Relaxed surfaces of Au8Zn2Sb (R-3c)

Miller indices refer to the conventional cell with roughly a = 7.9 Å, c = 43.3 Å. A slab's termination, or an adsorbate's site, needn't be the most stable one. Unless it was free, the lattice is the bulk crystal's, which may come from another functional.

A (10-14) slab (64 Au, 8 Sb and 16 Zn atoms), relaxed in r2SCAN with the first 36 atoms held:
88
Lattice="7.924 0 0 0 17.0658 0 0 0 25.3409" pbc="T T F"
Au 3.962 5.475 10.498
Au 3.962 14.008 10.498
Au 1.128 5.681 10.818
Au 6.796 14.214 10.818
Au 6.555 4.2 10.896
Au 1.369 12.733 10.896
Au 2.874 0.638 11.284
Au 0 8.414 11.342
Au 5.05 9.171 11.284
Au 0 16.947 11.342
Zn 2.691 7.796 11.633
Zn 5.233 16.329 11.633
Sb 3.962 3.155 11.972
Sb 3.962 11.688 11.972
Au 0.995 2.693 12.109
Au 6.929 11.226 12.109
Au 5.709 6.691 12.408
Au 2.215 15.224 12.408
Au 6.177 1.686 12.933
Au 1.747 10.218 12.933
Au 2.967 5.683 13.232
Au 4.957 14.216 13.232
Sb 0 5.221 13.369
Sb 0 13.754 13.369
Zn 1.271 0.581 13.708
Zn 6.653 9.114 13.708
Au 3.962 8.495 13.999
Au 3.962 17.028 13.999
Au 1.088 7.738 14.057
Au 6.836 16.271 14.057
Au 5.331 4.177 14.445
Au 2.593 12.71 14.445
Au 2.834 2.695 14.523
Au 5.09 11.228 14.523
Au 0 2.902 14.843
Au 0 11.434 14.843
Sb 4.343 1.281 7.114
Sb 3.581 9.814 7.114
Au 7.031 1.59 7.7
Au 5.736 6.145 7.698
Au 0.893 10.123 7.7
Au 2.188 14.678 7.698
Au 2.267 2.956 7.931
Au 5.657 11.489 7.931
Au 7.883 4.46 8.196
Au 0.041 12.993 8.196
Au 1.564 0.3 8.254
Zn 2.487 5.427 8.344
Au 6.36 8.833 8.254
Zn 5.437 13.96 8.344
Au 4.992 3.631 8.384
Au 2.932 12.163 8.384
Au 0.858 7.466 8.632
Au 7.066 15.999 8.632
Au 3.717 7.743 8.836
Au 4.207 16.276 8.836
Zn 0.416 2.313 9.731
Zn 7.508 10.846 9.731
Zn 6.568 6.706 9.963
Zn 1.356 15.239 9.963
Au 5.505 1.421 10.181
Au 2.419 9.954 10.181
Au 6.381 6.955 15.16
Au 1.543 15.488 15.16
Zn 5.318 1.67 15.378
Zn 2.606 10.203 15.378
Zn 3.546 6.063 15.61
Zn 4.378 14.596 15.61
Au 0.245 0.633 16.505
Au 7.679 9.166 16.505
Au 3.104 0.91 16.709
Au 4.82 9.443 16.709
Zn 1.475 2.95 16.997
Au 6.894 4.746 16.957
Zn 6.449 11.483 16.997
Au 1.03 13.279 16.957
Au 4.003 3.916 17.144
Au 2.398 8.076 17.087
Au 3.921 12.449 17.144
Au 5.526 16.609 17.087
Au 1.695 5.421 17.409
Au 6.229 13.953 17.409
Au 6.15 2.231 17.643
Au 4.855 6.786 17.641
Au 1.774 10.764 17.643
Au 3.069 15.319 17.641
Sb 7.543 7.095 18.227
Sb 0.381 15.628 18.227

A (01-12) slab (64 Au, 8 Sb and 16 Zn atoms), relaxed in r2SCAN with the first 32 atoms held:
88
Lattice="7.924 0 0 0 15.1146 0 0 0 27.0948" pbc="T T F"
Au 3.962 1.453 11.765
Au 0 9.01 11.765
Au 1.128 1.34 12.128
Au 2.834 8.897 12.128
Zn 6.505 2.74 12.174
Au 1.128 4.14 12.219
Zn 5.381 10.297 12.174
Au 2.834 11.698 12.219
Au 3.962 4.027 12.583
Au 0 11.585 12.583
Au 6.555 5.151 13.304
Au 5.331 12.709 13.304
Sb 3.962 6.646 13.414
Sb 0 14.204 13.414
Au 0.995 7.048 13.681
Au 2.967 14.606 13.681
Au 5.709 0.77 13.924
Au 6.177 8.327 13.924
Zn 2.691 2.073 14.273
Zn 1.271 9.631 14.273
Au 0 2.694 14.559
Au 3.962 10.251 14.559
Au 2.364 4.63 14.947
Au 1.598 12.187 14.947
Au 5.05 3.225 15.102
Au 6.836 10.782 15.102
Zn 0 5.48 15.444
Zn 3.962 13.037 15.444
Au 1.088 0.178 15.786
Au 2.874 7.736 15.786
Au 5.56 6.331 15.941
Au 6.326 13.888 15.941
Au 0.413 1.252 7.752
Au 3.549 8.809 7.752
Au 1.419 4.071 7.924
Zn 2.696 6.43 7.924
Au 0.161 6.634 7.864
Au 2.543 11.629 7.924
Zn 1.266 13.988 7.924
Au 3.801 14.191 7.864
Au 3.034 1.682 8.053
Zn 6.76 4.375 8.052
Au 0.928 9.239 8.053
Zn 5.126 11.933 8.052
Au 4.199 4.205 8.338
Au 5.336 6.742 8.29
Au 7.687 11.762 8.338
Au 6.55 14.3 8.29
Au 5.709 1.842 8.354
Au 6.177 9.399 8.354
Au 7.835 2.824 9.975
Au 4.051 10.382 9.975
Zn 2.659 3.167 10.255
Zn 1.303 10.724 10.255
Au 3.291 6.015 10.524
Au 0.671 13.572 10.524
Au 6.04 5.113 10.584
Au 5.846 12.67 10.584
Sb 0.612 6.545 10.801
Sb 3.35 14.102 10.801
Au 6.486 0.41 10.954
Au 5.4 7.967 10.954
Au 3.947 0.591 16.216
Au 0.015 8.148 16.216
Zn 6.607 1.302 16.526
Zn 5.279 8.859 16.526
Au 1.788 2.623 16.809
Au 2.174 10.18 16.809
Au 6.861 3.85 17.156
Au 5.025 11.408 17.156
Sb 3.968 4.363 17.55
Sb 7.918 11.921 17.55
Au 1.331 5.324 17.891
Au 2.631 12.881 17.891
Au 4.061 6.938 18.381
Au 7.825 14.495 18.381
Zn 2.303 0.234 18.488
Zn 1.659 7.791 18.488
Au 6.907 6.892 18.653
Au 4.979 14.449 18.653
Au 4.08 1.992 18.941
Au 7.806 9.549 18.941
Au 6.726 1.718 19.151
Au 5.16 9.275 19.151
Au 1.467 2.479 19.568
Au 2.495 10.037 19.568
Sb 7.42 4.351 19.837
Sb 4.466 11.908 19.837

A (0001) slab (32 Au, 4 Sb and 8 Zn atoms), relaxed in r2SCAN with the first 14 atoms held:
44
Lattice="7.924 0 0 -3.962 6.8624 0 0 0 28.2216" pbc="T T F"
Au 0 4.575 11.916
Au 0 0 12.589
Au 5.09 0.38 12.587
Au 1.747 2.264 12.587
Au 5.05 4.218 12.587
Au -0.995 2.419 13.879
Au 2.364 4.791 13.879
Au -1.369 6.515 13.879
Sb 3.962 2.287 14.343
Zn 0 4.575 14.84
Sb 0 0 15.337
Au 1.369 2.635 15.801
Au -2.364 4.359 15.801
Au 0.995 6.73 15.801
Sb -0.009 0.023 7.228
Sb -0.021 4.585 8.028
Zn 3.946 2.316 8.221
Au 2.454 0.172 8.417
Au 6.549 2.068 8.432
Au 2.838 4.678 8.4
Au 1.298 2.793 9.788
Au -2.226 4.365 9.788
Au 0.905 6.613 9.779
Au 7.919 0.003 9.953
Au 3.957 2.288 10.835
Zn -1.211 2.179 11.193
Zn 2.686 4.735 11.188
Zn -1.479 6.814 11.189
Au 2.314 0.028 16.946
Au 6.701 1.962 16.961
Au 2.858 4.844 17.011
Au 3.947 2.329 17.354
Au 0.085 4.586 17.585
Zn 1.434 2.359 18.39
Au 7.918 0.004 18.615
Zn 5.757 3.713 18.696
Zn 4.185 0.12 18.762
Au -0.512 2.235 20.285
Au 2.09 0.735 20.395
Au -0.583 5.066 20.397
Au 4.582 2.103 20.457
Au 2.02 3.629 20.542
Au 4.486 4.958 20.533
Au 1.984 6.438 20.512

A (10-11) slab (64 Au, 8 Sb and 16 Zn atoms), relaxed in r2SCAN with the first 33 atoms held:
88
Lattice="7.924 0 0 -3.962 14.586 0 0 0 27.439" pbc="T T F"
Au 1.747 1.863 11.344
Au 1.088 4.586 11.297
Sb 3.962 0.132 11.643
Au 6.929 0.611 11.7
Au 2.834 11.942 11.698
Au 0 12.004 12.074
Au -2.593 13.333 12.215
Zn -2.543 10.67 12.286
Au 5.331 8.008 12.356
Au 0 9.336 12.497
Au 2.967 6.144 12.871
Sb 0 6.623 12.928
Au 2.834 9.399 12.873
Au 5.709 4.892 13.227
Au 5.05 2.169 13.274
Au 0 2.887 13.521
Zn 2.691 3.57 13.499
Au 1.598 13.603 13.917
Zn 0 0 13.98
Au 2.364 0.983 14.042
Au 3.962 11.699 14.438
Zn 1.271 11.016 14.461
Au -1.747 9.694 14.733
Au -1.088 12.417 14.686
Sb 3.962 7.963 15.032
Au 1.128 5.187 15.087
Au 0.995 8.442 15.089
Au 3.962 5.25 15.462
Au -1.369 6.578 15.604
Au 6.555 1.253 15.745
Zn 6.505 3.916 15.674
Au 3.962 2.582 15.886
Au 1.128 2.644 16.262
Sb 0.189 8.354 6.467
Au 2.305 12.014 7.375
Au 5.234 0.127 7.931
Au 2.367 9.045 7.862
Au -0.152 10.606 7.932
Zn 4.499 10.747 7.908
Zn -0.795 13.166 7.934
Au 4.956 8.18 8.041
Au -3.324 13.339 8.022
Au 1.892 6.175 8.114
Au -0.819 6.495 8.052
Au 4.49 5.395 8.444
Au 2.497 1.016 8.676
Au 4.763 2.655 8.786
Au -0.419 3.843 8.84
Sb -0.284 1.148 9.032
Zn 2.297 3.754 8.966
Au 1.094 12.649 9.693
Au -1.954 11.677 9.921
Au -1.016 8.805 9.964
Au 3.923 9.591 10.26
Zn 1.335 10.124 10.293
Zn 3.934 6.865 10.441
Au -1.545 5.824 10.627
Au 1.478 7.525 10.605
Au 3.918 3.944 11.145
Zn 6.526 3.197 11.228
Au -2.885 14.381 16.415
Au 2.422 12.945 16.46
Sb 0.011 14.513 16.489
Zn -2.582 11.425 16.741
Au 2.886 10.137 16.762
Au 0.121 10.809 16.833
Au 2.34 7.053 17.205
Au 5.352 8.672 17.31
Zn 2.642 4.298 17.496
Zn -0.052 7.986 17.482
Au 0.001 5.202 17.715
Au 4.759 5.821 18.146
Au 3.84 12.07 18.864
Au -1.285 12.345 18.875
Sb 0.606 0.108 19.107
Au 0.867 2.878 19.128
Au 1.352 13.236 19.127
Zn 1.527 10.658 19.213
Au 3.32 0.524 19.278
Au 6.085 1.406 19.276
Zn 6.327 3.961 19.257
Au -0.9 9.682 19.338
Au 3.883 3.156 19.441
Au 3.831 9.394 19.507
Au -1.168 6.895 19.703
Au 2.071 5.337 19.805
Au 1.365 8.044 19.838
Sb 4.076 6.992 20.648
